Relaxed structures: Fm-3m NaCl(100) on P4/nmm TmOI(001)

5 cells of NaCl(100) on 5 of TmOI(001), with [03-1] along [120]; the film is strained by −1.8% and −1.8% in the plane and +0.9% along its normal. The learned potential PET-MAD placed the film on the substrate, for up to three pairs of terminations. DFT then relaxed up to 6 Å on each side of the interface, with the rest of the substrate held and the rest of the film rigid, and the same atoms of each slab alone.

The interface (35 Cl, 20 I, 35 Na, 20 O and 20 Tm atoms), relaxed in r2SCAN+rVV10:
130
Lattice="3.8527 7.7054 0 -7.7054 3.8527 0 0 0 50.4" pbc="T T F"
I -5.78 3.851 7.325
I -1.927 3.851 7.325
I 1.925 3.851 7.325
I -1.927 7.704 7.325
I 1.925 7.704 7.325
Tm 0.001 1.924 9.245
Tm -3.852 5.777 9.245
Tm 0.001 5.777 9.245
Tm -3.852 9.63 9.245
Tm 0.001 9.63 9.245
O -1.926 1.925 10.361
O -7.704 3.851 10.361
O -3.851 3.851 10.361
O 0.001 3.851 10.361
O -5.778 5.777 10.361
O -1.926 5.777 10.361
O 1.927 5.778 10.361
O -3.851 7.704 10.361
O 0.001 7.704 10.361
O -1.926 9.63 10.361
Tm -5.779 3.853 11.473
Tm -1.926 3.853 11.473
Tm 1.926 3.853 11.473
Tm -1.926 7.705 11.473
Tm 1.926 7.705 11.473
I -3.853 1.926 13.365
I 0 1.926 13.365
I -3.853 5.779 13.365
I 0 5.779 13.365
I -3.853 9.632 13.365
I -5.779 3.853 16.602
I -1.926 3.853 16.602
I 1.926 3.853 16.602
I -1.926 7.705 16.602
I 1.926 7.705 16.602
Tm 0 1.929 18.498
Tm -3.851 5.78 18.497
Tm 0.001 5.78 18.505
Tm -3.854 9.633 18.499
Tm -0.001 9.631 18.499
O -0.001 0 19.554
O -1.926 1.927 19.557
O -3.851 3.853 19.553
O 0 3.855 19.564
O -5.779 5.781 19.55
O -1.925 5.781 19.564
O 1.926 5.78 19.566
O -3.852 7.707 19.555
O 0.001 7.706 19.567
O -1.926 9.632 19.556
Tm -5.779 3.855 20.613
Tm -1.929 3.851 20.617
Tm -5.776 7.702 20.616
Tm -1.93 7.709 20.617
Tm 1.931 7.71 20.618
I -3.842 1.947 22.51
I 0.003 1.91 22.502
I -3.872 5.785 22.498
I -0.006 5.778 22.539
I -3.837 9.628 22.51
Cl -5.986 3.681 26.063
Cl 2.482 5.209 26.143
Cl -0.605 2.915 26.169
Na -3.294 3.291 26.226
Na -0.206 5.603 26.224
Cl -2.894 5.995 26.186
Na -5.602 6.371 26.223
Na 2.876 7.914 26.222
Cl 0.181 8.291 26.159
Na -2.52 8.69 26.223
Na -0.597 2.911 28.977
Cl -3.297 3.292 28.995
Na -5.987 3.681 28.955
Na 2.487 5.216 28.971
Cl -0.205 5.605 29.004
Na -2.901 5.993 28.983
Cl -5.603 6.371 28.992
Cl 2.88 7.915 28.99
Na 0.179 8.299 28.973
Cl -2.52 8.695 28.992
Cl -0.594 2.909 31.793
Na -3.291 3.294 31.793
Cl -5.988 3.679 31.793
Cl 2.488 5.22 31.793
Na -0.209 5.606 31.793
Cl -2.906 5.991 31.793
Na -5.603 6.376 31.793
Na 2.874 7.917 31.793
Cl 0.177 8.303 31.793
Na -2.52 8.688 31.793
Na -0.594 2.909 34.595
Cl -3.291 3.294 34.595
Na -5.988 3.679 34.595
Na 2.488 5.22 34.595
Cl -0.209 5.606 34.595
Na -2.906 5.991 34.595
Cl -5.603 6.376 34.595
Cl 2.874 7.917 34.595
Na 0.177 8.303 34.595
Cl -2.52 8.688 34.595
Cl -0.594 2.909 37.397
Na -3.291 3.294 37.397
Cl -5.988 3.679 37.397
Cl 2.488 5.22 37.397
Na -0.209 5.606 37.397
Cl -2.906 5.991 37.397
Na -5.603 6.376 37.397
Na 2.874 7.917 37.397
Cl 0.177 8.303 37.397
Na -2.52 8.688 37.397
Na -0.582 2.915 40.216
Cl -3.285 3.295 40.185
Na -5.976 3.685 40.216
Na 2.5 5.226 40.216
Cl -0.203 5.607 40.185
Na -2.894 5.997 40.216
Cl -5.597 6.378 40.185
Cl 2.879 7.919 40.185
Na 0.188 8.309 40.216
Cl -2.515 8.689 40.185
Na -3.285 3.296 42.942
Na -0.203 5.607 42.942
Na -5.597 6.378 42.942
Na 2.879 7.919 42.942
Na -2.515 8.69 42.942
Cl -0.589 2.909 43.055
Cl -5.982 3.679 43.055
Cl 2.494 5.221 43.055
Cl -2.9 5.991 43.055
Cl 0.182 8.303 43.055

The strained slab of Fm-3m NaCl(100) alone (35 Cl and 35 Na atoms), relaxed in r2SCAN+rVV10:
70
Lattice="3.8527 7.7054 0 -7.7054 3.8527 0 0 0 30.24" pbc="T T F"
Cl -0.589 2.91 6.67
Cl -5.983 3.681 6.663
Cl 2.492 5.222 6.664
Cl -2.899 5.995 6.667
Cl 0.181 8.306 6.663
Na -3.286 3.295 6.777
Na -0.204 5.609 6.781
Na -5.592 6.378 6.779
Na 2.878 7.922 6.781
Na -2.516 8.688 6.777
Na -0.593 2.91 9.481
Cl -3.29 3.295 9.527
Na -5.985 3.683 9.492
Na 2.489 5.22 9.492
Cl -0.207 5.605 9.527
Na -2.9 5.992 9.492
Cl -5.602 6.376 9.529
Cl 2.873 7.917 9.528
Na 0.178 8.306 9.491
Cl -2.52 8.69 9.527
Cl -0.596 2.912 12.314
Na -3.293 3.297 12.314
Cl -5.99 3.682 12.314
Cl 2.486 5.223 12.314
Na -0.211 5.609 12.314
Cl -2.907 5.994 12.314
Na -5.604 6.379 12.314
Na 2.872 7.92 12.314
Cl 0.175 8.306 12.314
Na -2.522 8.691 12.314
Na -0.596 2.912 15.117
Cl -3.293 3.297 15.117
Na -5.99 3.682 15.117
Na 2.486 5.223 15.117
Cl -0.211 5.609 15.117
Na -2.907 5.994 15.117
Cl -5.604 6.379 15.117
Cl 2.872 7.92 15.117
Na 0.175 8.306 15.117
Cl -2.522 8.691 15.117
Cl -0.596 2.912 17.919
Na -3.293 3.297 17.919
Cl -5.99 3.682 17.919
Cl 2.486 5.223 17.919
Na -0.211 5.609 17.919
Cl -2.907 5.994 17.919
Na -5.604 6.379 17.919
Na 2.872 7.92 17.919
Cl 0.175 8.306 17.919
Na -2.522 8.691 17.919
Na -0.584 2.918 20.737
Cl -3.287 3.298 20.707
Na -5.978 3.688 20.737
Na 2.498 5.229 20.737
Cl -0.205 5.61 20.707
Na -2.896 6 20.737
Cl -5.599 6.381 20.707
Cl 2.877 7.922 20.707
Na 0.187 8.312 20.737
Cl -2.517 8.692 20.707
Na -3.287 3.299 23.464
Na -0.205 5.611 23.464
Na -5.599 6.381 23.464
Na 2.877 7.922 23.464
Na -2.517 8.693 23.464
Cl -0.591 2.912 23.577
Cl -5.984 3.682 23.577
Cl 2.492 5.224 23.577
Cl -2.902 5.994 23.577
Cl 0.18 8.306 23.577
